Relaxed point defects in SrB4S7 (Pmn21)

Each is one defect in a periodic cell, named by the atoms that it adds and removes. Nearby atoms may have rearranged, and its site needn't be the most stable one. Unless it was free, the lattice is the bulk crystal's, which may come from another functional.

One S vacancy (B32S55Sr8, charge +2), loosely relaxed in r2SCAN:
95
Lattice="0 -11.0224 0 0 -5.5112 10.643 -13.2273 0 0" pbc="T T T"
S -6.613 -4.494 0.127
S -6.612 -9.982 0.158
S -9.786 -4.607 0.23
S -3.441 -4.604 0.233
S -9.771 -10.17 0.259
S -3.456 -10.166 0.259
S -11.499 -7.15 0.321
S -1.727 -7.147 0.321
S -11.556 -1.582 0.259
S -1.67 -1.58 0.259
B -11.065 -7.513 2.027
B -2.165 -7.51 2.027
B -9.925 -4.505 2.218
B -3.297 -4.5 2.219
B -11.616 -1.838 2.166
B -1.618 -1.845 2.165
B -9.916 -10.122 2.254
B -3.315 -10.12 2.255
S -11.589 -3.706 2.64
Sr -6.617 -12.091 2.651
S -11.549 -9.144 2.669
S -1.68 -9.14 2.67
Sr -6.618 -6.543 2.657
S -1.628 -3.712 2.65
S -0.006 -12.047 2.809
S -10.076 -11.935 2.928
S -3.152 -11.932 2.927
S -8.285 -9.463 2.914
S -4.944 -9.456 2.914
S -10.035 -6.341 2.937
S -3.195 -6.336 2.937
S -8.276 -3.906 2.9
S -4.949 -3.905 2.901
B -8.239 -9.243 4.827
B -4.987 -9.239 4.828
B -8.24 -3.701 4.819
B -4.988 -3.699 4.82
B -9.892 -12.005 4.942
B -3.332 -12.003 4.942
B -9.855 -6.498 4.968
B -3.369 -6.498 4.969
S -8.272 -12.891 5.337
S -4.952 -12.889 5.335
S -8.255 -7.399 5.337
S -4.971 -7.394 5.336
Sr -13.223 -9.991 5.401
S -6.614 -4.511 5.438
Sr -13.224 -4.366 5.425
S -6.611 -10.045 5.451
S -11.565 -7.063 5.528
S -1.656 -7.063 5.526
S -11.568 -12.593 5.614
S -1.657 -12.594 5.613
S -9.778 -10.163 5.572
S -3.448 -10.161 5.571
S -9.769 -4.645 5.574
S -3.459 -4.645 5.571
B -11.604 -7.303 7.441
B -1.626 -7.303 7.439
B -11.595 -12.821 7.521
B -1.63 -12.822 7.52
B -9.933 -10.04 7.571
B -3.295 -10.039 7.571
B -9.934 -4.536 7.591
B -3.294 -4.539 7.589
S -11.565 -9.146 7.947
S -1.663 -9.146 7.948
S -11.553 -14.665 8.016
S -1.677 -14.666 8.012
Sr -6.616 -12.082 7.962
Sr -6.617 -6.56 7.977
S -0.002 -6.512 8.088
S -8.272 -14.953 8.242
S -4.955 -14.954 8.242
S 0 -12.037 8.204
S -10.062 -11.872 8.245
S -3.163 -11.871 8.243
S -8.271 -9.437 8.221
S -4.958 -9.435 8.22
S -10.07 -6.378 8.218
S -3.159 -6.379 8.222
B -8.239 -14.712 10.146
B -4.988 -14.709 10.146
B -8.231 -9.199 10.124
B -4.996 -9.2 10.123
B -9.87 -11.938 10.219
B -3.356 -11.933 10.218
B -9.887 -6.489 10.226
B -3.34 -6.486 10.229
Sr 0.001 -9.759 10.509
Sr -13.224 -15.52 10.61
S -8.269 -12.858 10.64
S -4.956 -12.854 10.638
S -8.264 -7.361 10.626
S -4.962 -7.362 10.626

One S vacancy (B32S55Sr8, charge -2), relaxed in r2SCAN:
95
Lattice="0 -11.0224 0 0 -5.5112 10.643 -13.2273 0 0" pbc="T T T"
S -6.584 -9.97 0.14
Sr -13.147 -9.858 0.077
S -9.751 -4.644 0.135
S -6.627 -4.456 0.13
Sr -12.937 -4.401 0.15
S -3.434 -10.102 0.234
S -3.453 -4.582 0.24
S -1.679 -1.528 0.24
S -9.754 -10.126 0.262
S -11.434 -7.044 0.297
S -1.597 -6.976 0.252
S -11.605 -1.506 0.265
B -1.543 -7.201 2.158
B -11.277 -7.03 2.234
B -3.315 -4.452 2.249
B -11.748 -1.753 2.199
B -1.668 -1.712 2.151
B -9.937 -9.991 2.278
B -3.257 -9.964 2.25
Sr -6.55 -12.038 2.576
Sr -6.521 -6.644 2.601
S -0.093 -11.795 2.719
S -1.639 -9.052 2.661
S -11.437 -8.958 2.713
S -1.713 -3.56 2.667
S -11.781 -3.501 2.701
S -13.117 -6.382 2.789
S -10.149 -11.843 2.866
S -3.201 -11.815 2.898
S -8.236 -9.454 2.891
S -4.933 -9.38 2.894
S -3.113 -6.296 2.909
S -5.023 -3.919 2.902
S -8.808 -4.769 2.983
B -10.101 -6.11 3.265
B -8.357 -3.995 4.738
B -9.901 -12.065 4.806
B -8.237 -9.233 4.792
B -4.971 -9.203 4.81
B -5.034 -3.71 4.81
B -3.339 -11.969 4.913
B -10.006 -6.501 4.938
B -3.323 -6.443 4.915
S -8.287 -13.085 4.994
Sr -13.14 -4.402 5.201
S -4.97 -12.876 5.304
Sr -13.14 -9.939 5.294
S -8.321 -7.415 5.302
S -4.943 -7.363 5.312
S -6.593 -10.039 5.411
S -6.636 -4.581 5.427
S -11.559 -12.639 5.534
S -9.728 -10.239 5.532
S -1.661 -12.567 5.55
S -3.444 -10.139 5.561
S -11.622 -7.155 5.637
S -1.653 -7.026 5.568
S -3.479 -4.613 5.56
S -9.841 -4.722 5.705
B -11.567 -12.844 7.441
B -1.599 -12.817 7.458
B -9.907 -10.086 7.528
B -11.623 -7.351 7.517
B -1.62 -7.295 7.474
B -3.265 -10.033 7.574
B -9.955 -4.566 7.637
B -3.282 -4.516 7.564
Sr -6.643 -12.098 7.915
Sr -6.68 -6.604 7.93
S -11.567 -14.665 8.023
S -1.653 -14.662 7.955
S -11.538 -9.21 7.977
S -1.655 -9.142 7.968
S -13.192 -12.029 8.084
S -8.234 -9.436 8.142
S -8.272 -14.972 8.244
S -4.956 -14.949 8.223
S -10.011 -11.93 8.153
S -3.127 -11.87 8.229
S -4.951 -9.457 8.217
S -0.011 -6.545 8.171
S -3.164 -6.356 8.219
S -10.081 -6.401 8.283
B -8.222 -14.695 10.139
B -4.965 -14.685 10.128
B -8.29 -9.247 10.05
B -5.001 -9.199 10.125
B -9.837 -11.907 10.158
B -3.285 -11.931 10.239
B -3.33 -6.438 10.222
B -9.913 -6.47 10.277
S -8.22 -12.852 10.592
S -4.914 -12.835 10.609
S -8.302 -7.398 10.64
S -4.964 -7.334 10.595

One S vacancy (B32S55Sr8, charge +1, atomic moments summing to 0.4 μB), loosely relaxed in r2SCAN:
95
Lattice="0 -11.0224 0 0 -5.5112 10.643 -13.2273 0 0" pbc="T T T"
Sr 0 -9.971 0.005
S -8.295 -7.357 0.007
S -4.93 -7.354 0.004
S -6.612 -4.494 0.123
S -6.613 -9.981 0.16
S -9.782 -4.613 0.24
S -3.444 -4.612 0.24
S -9.775 -10.167 0.262
S -3.451 -10.165 0.262
S -11.565 -7.06 0.336
S -1.66 -7.056 0.338
S -11.559 -1.584 0.257
S -1.668 -1.583 0.259
B -11.176 -7.463 2.065
B -2.045 -7.459 2.068
B -9.924 -4.526 2.238
B -3.303 -4.527 2.238
B -11.61 -1.855 2.165
B -1.62 -1.856 2.166
B -9.936 -10.113 2.267
B -3.293 -10.111 2.269
S -11.594 -3.725 2.643
S -1.635 -3.724 2.644
Sr -6.614 -12.084 2.652
S -11.554 -9.148 2.659
S -1.674 -9.146 2.659
Sr -6.616 -6.546 2.663
S -0.002 -12.065 2.807
S -10.07 -11.943 2.925
S -3.159 -11.942 2.925
S -8.289 -9.47 2.916
S -4.938 -9.464 2.917
S -9.967 -6.367 2.921
S -3.259 -6.366 2.92
S -8.277 -3.891 2.905
S -4.951 -3.892 2.905
B -8.239 -9.24 4.827
B -4.987 -9.237 4.827
B -8.238 -3.698 4.822
B -4.988 -3.697 4.822
B -9.89 -12.01 4.932
B -3.335 -12.008 4.933
B -9.861 -6.491 4.939
B -3.364 -6.488 4.939
S -8.269 -12.888 5.344
S -4.956 -12.887 5.343
S -8.262 -7.4 5.348
S -4.963 -7.397 5.346
Sr -13.226 -9.977 5.351
S -6.613 -4.514 5.442
Sr 0.001 -4.378 5.415
S -6.612 -10.043 5.457
S -11.571 -7.061 5.509
S -1.654 -7.061 5.508
S -11.563 -12.595 5.606
S -1.663 -12.596 5.606
S -9.778 -10.166 5.57
S -3.449 -10.165 5.569
S -9.766 -4.645 5.571
S -3.46 -4.644 5.57
B -11.606 -7.298 7.426
B -1.622 -7.298 7.425
B -11.599 -12.821 7.511
B -1.628 -12.822 7.512
B -9.944 -10.042 7.569
B -3.285 -10.042 7.568
B -9.937 -4.54 7.587
B -3.291 -4.54 7.587
S -11.573 -9.142 7.936
S -1.657 -9.142 7.935
S -11.554 -14.665 8.008
S -1.674 -14.666 8.008
Sr -6.616 -12.082 7.986
Sr -6.616 -6.563 7.976
S -0.001 -6.506 8.074
S -8.274 -14.959 8.242
S -4.953 -14.958 8.243
S -0.001 -12.032 8.176
S -10.071 -11.872 8.244
S -3.156 -11.871 8.244
S -8.278 -9.443 8.224
S -4.951 -9.442 8.224
S -10.07 -6.382 8.217
S -3.157 -6.38 8.218
B -8.246 -14.715 10.147
B -4.981 -14.713 10.148
B -8.237 -9.206 10.129
B -4.988 -9.205 10.129
B -9.902 -11.95 10.228
B -3.322 -11.948 10.228
B -9.892 -6.487 10.229
B -3.334 -6.484 10.231
Sr 0 -9.817 10.52
S -8.265 -7.364 10.625
S -4.96 -7.362 10.624

One S vacancy (B32S55Sr8, charge -1, atomic moments summing to 0.7 μB), relaxed in r2SCAN:
95
Lattice="0 -11.0224 0 0 -5.5112 10.643 -13.2273 0 0" pbc="T T T"
Sr -13.153 -9.83 0.042
Sr -12.988 -4.44 0.019
S -8.297 -1.883 -0.001
S -6.584 -9.972 0.133
S -9.763 -4.639 0.119
S -6.633 -4.453 0.144
S -9.751 -10.119 0.248
S -3.429 -10.104 0.234
S -3.437 -4.595 0.245
S -11.595 -1.499 0.246
S -1.658 -1.525 0.245
S -11.44 -7.041 0.299
S -1.595 -6.998 0.257
B -11.674 -1.696 2.147
B -1.652 -1.731 2.146
B -1.526 -7.224 2.166
B -11.295 -7.039 2.237
B -3.266 -4.489 2.246
B -9.93 -9.983 2.257
B -3.248 -9.977 2.251
Sr -6.527 -12.022 2.577
Sr -6.569 -6.576 2.603
S -1.618 -9.083 2.658
S -11.439 -8.97 2.701
S -1.665 -3.57 2.681
S -11.791 -3.474 2.68
S -0.057 -11.877 2.77
S -13.112 -6.388 2.807
S -10.117 -11.839 2.864
S -3.177 -11.827 2.904
S -8.233 -9.452 2.882
S -4.92 -9.378 2.894
S -3.098 -6.323 2.911
S -4.958 -3.906 2.888
S -8.976 -4.656 2.974
B -10.141 -6.115 3.276
B -8.414 -3.943 4.746
B -9.906 -12.05 4.826
B -8.237 -9.228 4.783
B -4.972 -9.205 4.81
B -5.032 -3.704 4.793
B -3.341 -11.978 4.922
B -10.007 -6.505 4.94
B -3.328 -6.453 4.918
S -8.294 -13.063 5.014
S -4.981 -12.879 5.301
Sr -13.152 -9.936 5.315
S -8.312 -7.401 5.274
S -4.949 -7.365 5.309
S -6.672 -4.606 5.323
S -6.598 -10.038 5.407
Sr -13.165 -4.482 5.354
S -11.563 -12.636 5.536
S -9.737 -10.222 5.53
S -1.665 -12.579 5.558
S -3.448 -10.146 5.569
S -11.613 -7.174 5.641
S -1.663 -7.047 5.575
S -3.491 -4.622 5.562
S -9.863 -4.72 5.72
B -11.565 -12.837 7.446
B -1.605 -12.816 7.463
B -9.902 -10.084 7.528
B -11.617 -7.352 7.521
B -1.626 -7.299 7.482
B -3.268 -10.039 7.583
B -9.956 -4.563 7.646
B -3.288 -4.522 7.566
Sr -6.629 -12.081 7.935
Sr -6.671 -6.597 7.926
S -11.565 -14.655 8.036
S -1.659 -14.663 7.96
S -11.535 -9.209 7.975
S -1.653 -9.145 7.974
S -13.194 -12.026 8.085
S -8.233 -9.426 8.138
S -8.27 -14.967 8.234
S -4.959 -14.948 8.217
S -10.008 -11.928 8.152
S -3.129 -11.876 8.236
S -4.947 -9.455 8.231
S -0.008 -6.531 8.157
S -3.165 -6.361 8.227
S -10.074 -6.401 8.281
B -8.291 -9.239 10.047
B -8.215 -14.688 10.132
B -4.966 -14.687 10.126
B -4.996 -9.199 10.142
B -9.842 -11.91 10.154
B -3.284 -11.945 10.245
B -3.321 -6.438 10.231
B -9.896 -6.46 10.265
S -8.223 -12.845 10.597
S -4.916 -12.838 10.621
S -4.952 -7.338 10.609

One S vacancy (B32S55Sr8, charge -3, atomic moments summing to 0.4 μB), loosely relaxed in r2SCAN:
95
Lattice="0 -11.0224 0 0 -5.5112 10.643 -13.2273 0 0" pbc="T T T"
S -6.581 -9.981 0.138
Sr -13.141 -9.822 0.095
S -9.74 -4.651 0.145
S -6.626 -4.448 0.135
S -3.436 -10.101 0.234
S -3.465 -4.581 0.239
Sr -12.926 -4.432 0.193
S -1.683 -1.528 0.234
S -9.744 -10.12 0.266
S -11.407 -7.045 0.309
S -1.628 -6.976 0.255
S -11.613 -1.477 0.258
B -1.679 -1.713 2.148
B -1.596 -7.181 2.167
B -11.174 -7.019 2.24
B -11.76 -1.732 2.19
B -9.94 -9.988 2.297
B -3.27 -9.967 2.254
B -3.342 -4.452 2.255
Sr -6.579 -12.051 2.596
Sr -6.697 -6.638 2.648
S -0.11 -11.778 2.713
S -11.439 -8.956 2.701
S -1.668 -9.04 2.662
S -1.729 -3.562 2.667
S -11.76 -3.473 2.673
S -13.169 -6.406 2.767
S -10.148 -11.837 2.875
S -3.212 -11.819 2.896
S -8.234 -9.452 2.912
S -4.947 -9.383 2.892
S -3.183 -6.298 2.903
S -5.051 -3.913 2.906
S -8.793 -4.667 3.002
B -10.026 -6.183 3.24
B -8.368 -3.963 4.736
B -9.901 -12.048 4.82
B -8.21 -9.23 4.819
B -4.972 -9.205 4.808
B -5.04 -3.714 4.814
B -3.334 -11.969 4.911
B -9.925 -6.548 4.897
B -3.335 -6.444 4.904
S -8.29 -13.052 5.045
Sr -13.043 -4.469 5.139
S -4.96 -12.877 5.312
Sr -13.13 -9.911 5.263
S -4.95 -7.367 5.32
S -6.579 -10.069 5.409
S -8.262 -7.436 5.386
S -11.565 -12.63 5.534
S -1.654 -12.563 5.546
S -9.727 -10.224 5.54
S -6.638 -4.546 5.462
S -3.441 -10.137 5.555
S -11.568 -7.183 5.619
S -1.657 -7.026 5.555
S -3.481 -4.615 5.553
S -9.83 -4.745 5.698
B -11.569 -12.847 7.439
B -1.6 -12.82 7.452
B -9.906 -10.09 7.532
B -11.611 -7.363 7.499
B -1.618 -7.297 7.459
B -3.268 -10.034 7.568
B -9.946 -4.567 7.62
B -3.281 -4.517 7.556
S -1.652 -14.665 7.946
Sr -6.65 -12.117 7.897
Sr -6.679 -6.599 7.943
S -11.562 -14.67 8.016
S -11.534 -9.214 7.988
S -1.656 -9.143 7.962
S -13.194 -12.042 8.096
S -0.004 -6.545 8.141
S -8.268 -14.974 8.245
S -4.954 -14.95 8.223
S -10.013 -11.933 8.151
S -3.133 -11.871 8.221
S -8.229 -9.453 8.151
S -4.955 -9.461 8.214
S -3.16 -6.355 8.214
S -10.077 -6.4 8.282
B -8.216 -14.697 10.139
B -4.967 -14.684 10.129
B -8.288 -9.252 10.054
B -5.006 -9.199 10.122
B -9.827 -11.908 10.152
B -3.305 -11.933 10.233
B -3.332 -6.436 10.217
B -9.915 -6.459 10.273
S -8.205 -12.852 10.57
S -4.931 -12.835 10.609
S -8.309 -7.398 10.64
S -4.966 -7.332 10.591

One Sr vacancy (B32S56Sr7, charge -2), loosely relaxed in r2SCAN:
95
Lattice="0 -11.0224 0 0 -5.5112 10.643 -13.2273 0 0" pbc="T T T"
Sr -13.222 -4.477 0.004
S -6.611 -10.008 0.132
S -6.611 -4.477 0.132
S -9.801 -10.131 0.248
S -3.421 -10.13 0.248
S -11.542 -7.108 0.235
S -1.679 -7.105 0.232
S -9.764 -4.636 0.247
S -3.459 -4.636 0.248
S -11.571 -1.594 0.254
S -1.651 -1.591 0.256
B -11.6 -7.352 2.133
B -1.624 -7.349 2.131
B -11.605 -1.805 2.143
B -1.616 -1.804 2.145
B -9.965 -10.039 2.253
B -3.259 -10.038 2.251
B -9.944 -4.546 2.253
B -3.279 -4.545 2.254
Sr -6.613 -12.094 2.603
Sr -6.615 -6.602 2.626
S -11.555 -9.161 2.695
S -1.669 -9.158 2.69
S -11.554 -3.658 2.672
S -1.669 -3.658 2.67
S -13.224 -12.092 2.849
S -13.225 -6.525 2.758
S -10.066 -11.886 2.903
S -3.158 -11.885 2.9
S -8.267 -9.468 2.904
S -4.956 -9.466 2.906
S -10.066 -6.383 2.899
S -3.161 -6.383 2.897
S -8.266 -3.946 2.905
S -4.958 -3.947 2.906
B -8.237 -9.215 4.806
B -4.986 -9.216 4.807
B -8.24 -3.706 4.81
B -4.981 -3.707 4.811
B -9.894 -11.99 4.899
B -3.328 -11.991 4.898
B -9.895 -6.474 4.899
B -3.329 -6.473 4.897
S -8.264 -12.88 5.3
S -4.958 -12.881 5.3
Sr -13.222 -9.967 5.263
S -8.268 -7.368 5.3
S -4.954 -7.369 5.302
Sr -13.222 -4.449 5.358
S -6.612 -10 5.464
S -6.611 -4.49 5.461
S -11.548 -12.596 5.575
S -1.675 -12.596 5.575
S -9.762 -10.156 5.564
S -3.459 -10.157 5.564
S -11.561 -7.071 5.565
S -1.665 -7.071 5.564
S -9.766 -4.642 5.564
S -3.454 -4.642 5.565
B -11.59 -12.848 7.484
B -1.631 -12.848 7.483
B -11.616 -7.315 7.47
B -1.607 -7.315 7.469
B -9.945 -10.055 7.575
B -3.279 -10.056 7.575
B -9.972 -4.524 7.587
B -3.253 -4.525 7.589
S -11.578 -14.673 7.998
S -1.648 -14.672 7.997
Sr -6.615 -12.103 7.972
S -11.567 -9.167 7.96
S -1.657 -9.167 7.959
Sr -6.614 -6.564 7.976
S -13.225 -12.017 8.085
S 0.001 -6.53 8.121
S -8.283 -14.968 8.237
S -4.941 -14.964 8.238
S -10.061 -11.888 8.236
S -3.162 -11.889 8.236
S -8.274 -9.451 8.231
S -4.95 -9.449 8.231
S -10.084 -6.372 8.236
S -3.141 -6.373 8.236
B -8.244 -9.194 10.14
B -4.978 -9.195 10.14
B -8.256 -14.737 10.151
B -4.967 -14.736 10.153
B -9.895 -11.988 10.254
B -3.328 -11.988 10.254
B -9.935 -6.464 10.251
B -3.286 -6.463 10.251
S -8.257 -12.88 10.634
S -4.966 -12.878 10.632
S -8.272 -7.347 10.618
S -4.947 -7.348 10.618

One Sr vacancy (B32S56Sr7, charge -1, atomic moments summing to 0.7 μB), loosely relaxed in r2SCAN:
95
Lattice="0 -11.0224 0 0 -5.5112 10.643 -13.2273 0 0" pbc="T T T"
Sr -13.22 -4.565 0.011
S -6.61 -10.007 0.136
S -6.613 -4.48 0.144
S -3.408 -10.124 0.247
S -11.538 -7.135 0.233
S -1.682 -7.125 0.232
S -11.527 -1.659 0.246
S -1.697 -1.668 0.241
S -9.812 -10.128 0.251
S -9.766 -4.647 0.253
S -3.462 -4.644 0.25
B -11.602 -7.349 2.135
B -1.62 -7.35 2.133
B -11.571 -1.83 2.134
B -1.649 -1.831 2.133
B -9.958 -10.041 2.255
B -3.264 -10.038 2.254
B -9.944 -4.55 2.26
B -3.281 -4.548 2.257
Sr -6.612 -12.09 2.615
Sr -6.611 -6.598 2.629
S -13.224 -12.022 2.707
S -11.543 -9.154 2.716
S -1.676 -9.156 2.701
S -11.566 -3.661 2.669
S -1.655 -3.663 2.665
S -13.224 -6.521 2.764
S -10.058 -11.89 2.899
S -3.162 -11.888 2.894
S -8.265 -9.471 2.908
S -4.958 -9.466 2.906
S -10.072 -6.384 2.903
S -3.152 -6.381 2.902
S -8.272 -3.944 2.907
S -4.952 -3.938 2.905
B -8.239 -9.215 4.81
B -4.984 -9.214 4.808
B -8.241 -3.704 4.811
B -4.982 -3.702 4.81
B -9.887 -11.989 4.899
B -3.333 -11.987 4.895
B -9.893 -6.471 4.907
B -3.328 -6.468 4.906
S -8.264 -12.881 5.308
S -4.957 -12.878 5.305
Sr -0.001 -9.932 5.298
S -8.272 -7.37 5.313
S -4.947 -7.368 5.31
Sr -13.223 -4.441 5.358
S -1.67 -12.592 5.549
S -6.61 -9.995 5.472
S -6.61 -4.49 5.46
S -11.552 -12.59 5.552
S -9.766 -10.155 5.572
S -3.457 -10.153 5.568
S -11.562 -7.068 5.584
S -1.66 -7.068 5.583
S -9.771 -4.639 5.568
S -3.451 -4.636 5.564
B -11.598 -12.842 7.469
B -1.627 -12.842 7.468
B -11.608 -7.31 7.491
B -1.62 -7.31 7.489
B -9.947 -10.052 7.583
B -3.281 -10.05 7.58
B -9.969 -4.514 7.585
B -3.256 -4.511 7.582
S -11.578 -14.663 7.996
S -1.646 -14.663 7.992
Sr -6.615 -12.103 7.971
S -11.57 -9.158 7.982
S -1.658 -9.158 7.982
Sr -6.614 -6.564 7.955
S 0 -12.004 8.073
S -0.001 -6.504 8.132
S -8.281 -14.966 8.239
S -4.943 -14.963 8.237
S -10.067 -11.888 8.228
S -3.159 -11.885 8.225
S -8.278 -9.449 8.236
S -4.95 -9.445 8.235
S -10.072 -6.364 8.236
S -3.154 -6.36 8.233
B -4.966 -14.735 10.149
B -8.244 -9.2 10.143
B -4.982 -9.198 10.143
B -8.254 -14.736 10.151
B -9.913 -6.45 10.241
B -3.306 -6.443 10.236
B -9.896 -12 10.252
B -3.326 -11.995 10.25
S -8.257 -12.882 10.635
S -4.963 -12.879 10.629
S -8.269 -7.352 10.622
S -4.95 -7.346 10.619

One B vacancy (B31S56Sr8, charge -3), loosely relaxed in r2SCAN:
95
Lattice="0 -11.0224 0 0 -5.5112 10.643 -13.2273 0 0" pbc="T T T"
Sr -13.198 -4.454 0.022
S -4.94 -1.856 0.01
S -6.621 -10.015 0.085
S -6.595 -4.521 0.132
S -9.707 -10.218 0.231
S -3.451 -10.144 0.245
Sr -12.903 -9.976 0.199
S -1.693 -7.104 0.247
S -3.446 -4.645 0.248
S -11.586 -7.054 0.275
S -9.753 -4.665 0.267
S -11.479 -1.637 0.286
S -1.643 -1.534 0.259
B -11.708 -7.322 2.223
B -1.659 -7.3 2.165
B -11.506 -1.843 2.225
B -1.617 -1.782 2.164
B -3.288 -10.04 2.27
B -9.95 -4.567 2.296
B -3.299 -4.535 2.26
Sr -6.989 -11.87 2.627
S -1.666 -9.155 2.649
S -11.589 -3.707 2.648
S -11.671 -9.063 2.69
Sr -6.716 -6.658 2.683
S -0.09 -6.37 2.732
S -1.677 -3.63 2.655
S -13.196 -12.047 2.792
S -3.15 -11.879 2.908
S -4.965 -9.478 2.913
S -10.085 -6.387 2.932
S -3.206 -6.383 2.903
S -8.279 -3.928 2.913
S -4.958 -3.922 2.894
S -10.076 -11.921 3.011
S -8.178 -9.233 2.989
B -4.983 -9.243 4.828
B -8.145 -9.15 4.792
B -8.229 -3.709 4.818
B -4.986 -3.691 4.794
B -9.925 -12.07 4.893
B -3.325 -11.986 4.905
B -9.887 -6.478 4.918
B -3.34 -6.48 4.907
Sr -13.064 -9.927 5.16
S -4.956 -12.872 5.293
S -4.95 -7.385 5.324
Sr -13.211 -4.443 5.299
S -8.274 -12.912 5.364
S -8.288 -7.336 5.445
S -6.594 -4.517 5.434
S -6.578 -9.996 5.546
S -11.582 -12.645 5.611
S -1.656 -12.582 5.574
S -9.752 -10.181 5.576
S -3.431 -10.151 5.562
S -11.577 -7.07 5.559
S -1.664 -7.076 5.564
S -9.785 -4.639 5.554
S -3.453 -4.642 5.555
B -11.621 -12.857 7.5
B -1.627 -12.84 7.477
B -9.951 -10.087 7.537
B -11.6 -7.332 7.452
B -1.617 -7.327 7.471
B -9.947 -4.567 7.547
B -3.272 -10.053 7.572
B -3.267 -4.543 7.567
S -11.567 -14.706 7.995
S -1.651 -14.685 7.976
Sr -6.643 -12.1 7.964
S -11.57 -9.178 7.958
S -1.647 -9.172 7.966
Sr -6.629 -6.574 7.987
S -13.222 -6.542 8.124
S -8.272 -14.976 8.159
S -4.938 -14.968 8.216
S -0.017 -12.063 8.153
S -10.096 -11.909 8.243
S -3.166 -11.894 8.223
S -8.286 -9.5 8.236
S -4.937 -9.449 8.242
S -10.069 -6.408 8.197
S -3.151 -6.382 8.229
B -8.299 -14.787 10.058
B -4.987 -14.74 10.13
B -8.229 -9.241 10.135
B -3.343 -11.997 10.234
B -4.973 -9.209 10.151
B -3.321 -6.468 10.246
B -9.857 -6.449 10.198
B -9.909 -12.01 10.252
S -8.291 -12.924 10.594
S -4.971 -12.888 10.619
S -8.238 -7.399 10.583

One B vacancy (B31S56Sr8, charge -2, atomic moments summing to 0.7 μB), loosely relaxed in r2SCAN:
95
Lattice="0 -11.0224 0 0 -5.5112 10.643 -13.2273 0 0" pbc="T T T"
S -4.937 -1.862 0.009
Sr -12.913 -10.006 0.145
S -6.623 -10.011 0.098
S -6.596 -4.531 0.129
S -9.708 -10.222 0.224
S -3.445 -10.147 0.243
S -3.446 -4.645 0.248
S -11.572 -7.056 0.278
S -1.672 -7.093 0.252
S -9.754 -4.661 0.261
S -11.485 -1.644 0.28
S -1.637 -1.545 0.257
B -11.615 -7.287 2.207
B -1.637 -7.312 2.161
B -11.521 -1.856 2.218
B -1.611 -1.795 2.161
B -3.272 -10.064 2.251
B -9.955 -4.539 2.282
B -3.286 -4.535 2.26
Sr -6.99 -11.903 2.615
S -1.644 -9.163 2.649
S -11.607 -3.717 2.646
S -11.526 -9.055 2.724
Sr -6.696 -6.619 2.663
S -1.656 -3.647 2.654
S -13.195 -12.048 2.789
S -0.041 -6.453 2.773
S -3.15 -11.894 2.905
S -4.946 -9.466 2.903
S -10.053 -6.358 2.933
S -3.177 -6.382 2.905
S -8.282 -3.915 2.909
S -4.953 -3.936 2.891
S -10.091 -11.933 3.007
S -8.343 -9.222 2.996
B -4.99 -9.228 4.812
B -8.236 -9.138 4.826
B -8.235 -3.701 4.818
B -4.985 -3.693 4.792
B -9.933 -12.079 4.891
B -3.336 -11.993 4.904
B -9.896 -6.454 4.935
B -3.336 -6.475 4.91
Sr -13.099 -9.961 5.24
S -4.969 -12.873 5.293
S -4.955 -7.379 5.307
Sr -13.224 -4.435 5.311
S -8.277 -12.905 5.365
S -8.302 -7.329 5.438
S -6.599 -4.513 5.426
S -6.619 -10.002 5.456
S -11.588 -12.648 5.61
S -1.663 -12.579 5.575
S -9.782 -10.186 5.591
S -3.45 -10.157 5.56
S -11.579 -7.06 5.567
S -1.668 -7.079 5.573
S -9.796 -4.619 5.56
S -3.452 -4.637 5.561
B -11.625 -12.856 7.501
B -1.628 -12.839 7.48
B -11.598 -7.327 7.461
B -1.624 -7.328 7.477
B -9.948 -10.079 7.556
B -3.28 -10.055 7.569
B -9.944 -4.559 7.555
B -3.267 -4.542 7.574
S -11.57 -14.703 7.994
S -1.649 -14.683 7.98
Sr -6.637 -12.105 7.966
S -11.571 -9.175 7.971
S -1.65 -9.178 7.963
Sr -6.613 -6.561 7.997
S -0.016 -12.047 8.148
S -13.225 -6.543 8.125
S -8.267 -14.967 8.16
S -4.938 -14.963 8.224
S -10.1 -11.906 8.245
S -3.162 -11.894 8.229
S -8.276 -9.497 8.228
S -4.944 -9.45 8.232
S -10.067 -6.402 8.196
S -3.154 -6.383 8.233
B -8.298 -14.785 10.057
B -4.985 -14.735 10.138
B -8.223 -9.247 10.129
B -4.979 -9.215 10.146
B -9.897 -12.006 10.246
B -3.334 -11.995 10.241
B -9.861 -6.457 10.193
B -3.317 -6.475 10.248
S -8.286 -12.924 10.598
S -4.961 -12.887 10.634
Sr -13.2 -9.947 10.64
S -8.242 -7.403 10.572
